Relaxed structures: Cmcm BaPd(010) on P-6m2 WC(10-10)

2 cells of BaPd(010) on 5 of WC(10-10), with [101] along [1-21-6]; the film is strained by +2.4% and −0.8% in the plane and −0.8% along its normal. The learned potential PET-MAD placed the film on the substrate, for up to three pairs of terminations. DFT then relaxed up to 6 Å on each side of the interface, with the rest of the substrate held and the rest of the film rigid, and the same atoms of each slab alone.

The interface (8 Ba, 25 C, 8 Pd and 25 W atoms), relaxed in r2SCAN+rVV10:
66
Lattice="-5.6658 2.9049 0 -2.8329 -5.8098 0 0 0 35.84" pbc="T T F"
W -5.668 -2.905 6.651
W -2.835 -2.905 6.651
W -5.668 0 6.651
W -2.835 0 6.651
W -0.002 0 6.651
C -4.253 -4.358 7.377
C -7.086 -1.453 7.377
C -4.253 -1.453 7.377
C -1.42 -1.453 7.377
C -4.253 1.452 7.377
W -2.834 -4.357 9.082
W -5.667 -1.452 9.082
W -2.834 -1.452 9.082
W -5.667 1.452 9.082
W -2.834 1.452 9.082
C -7.087 -2.905 9.938
C -4.254 -2.905 9.938
C -1.421 -2.905 9.938
C -4.254 0 9.938
C -1.421 0 9.938
W -5.666 -2.905 11.612
W -2.833 -2.905 11.612
W -5.666 0 11.612
W -2.833 0 11.612
W 0 0 11.612
C -4.249 -4.357 12.45
C -7.082 -1.452 12.45
C -4.249 -1.452 12.45
C -1.416 -1.452 12.45
C -4.249 1.452 12.45
W -2.834 -4.357 14.135
W -5.666 -1.455 14.129
W -2.833 -1.452 14.132
W -5.665 1.455 14.129
W -2.832 1.453 14.135
C -7.082 -2.905 14.975
C -4.251 -2.903 14.969
C -1.421 -2.903 14.96
C -4.245 -0.002 14.959
C -1.415 -0.002 14.969
W -5.665 0 16.621
W -5.665 -2.899 16.677
W -2.829 -2.9 16.67
W -2.836 -0.005 16.669
W -5.665 2.9 16.675
C -4.25 -4.357 17.298
C -4.269 -1.459 17.364
C -7.095 -1.433 17.362
C -1.397 -1.445 17.362
C -4.238 1.433 17.358
Ba -5.651 -0.011 19.871
Ba -4.231 -4.363 19.971
Pd -7.065 -2.91 21.23
Pd -2.815 -1.456 21.237
Pd -2.091 -3.632 22.596
Pd -3.54 0.718 22.596
Ba -4.939 -2.182 23.382
Ba -0.69 -0.735 23.381
Ba -2.107 -3.638 25.927
Ba -3.523 0.719 25.927
Pd -4.937 -2.18 26.753
Pd -0.688 -0.727 26.753
Pd -4.234 -4.363 28.227
Pd -5.65 -0.005 28.227
Ba -7.063 -2.912 29.222
Ba -2.814 -1.459 29.222

The strained slab of Cmcm BaPd(010) alone (8 Ba and 8 Pd atoms), relaxed in r2SCAN+rVV10:
16
Lattice="-5.6658 2.9049 0 -2.8329 -5.8098 0 0 0 22.4" pbc="T T F"
Ba -4.231 -4.365 6.607
Ba -5.646 -0.009 6.608
Pd -7.064 -2.909 7.57
Pd -2.818 -1.458 7.573
Pd -2.106 -3.636 9.093
Pd -3.523 0.723 9.092
Ba -4.939 -2.186 9.921
Ba -0.69 -0.733 9.92
Ba -2.107 -3.64 12.456
Ba -3.523 0.718 12.456
Pd -4.937 -2.181 13.283
Pd -0.688 -0.729 13.283
Pd -4.233 -4.364 14.756
Pd -5.65 -0.007 14.756
Ba -7.063 -2.913 15.752
Ba -2.814 -1.46 15.752
